Relaxed crystal structures

Ni3Mn4O8 (R-3m), relaxed in r2SCAN+U:
{"group": "R-3m", "cell": {"a": 6, "c": 15.048}, "sites": [["Mn", "3a", 0, 0, 0], ["Ni", "9e", 0.5, 0, 0], ["Mn", "9d", 0.5, 0, 0.5], ["O", "6c", 0, 0, 0.2544], ["O", "18h", 0.1521, 0.8479, 0.0722]]}

Mn3O4 (Pbam), relaxed in r2SCAN+U:
{"group": "Pbam", "cell": {"a": 5.209, "b": 9.281, "c": 2.969}, "sites": [["Mn", "2a", 0, 0, 0], ["Mn", "4h", 0.0614, 0.3233, 0.5], ["O", "4h", 0.2321, 0.0427, 0.5], ["O", "4g", 0.3661, 0.3097, 0]]}
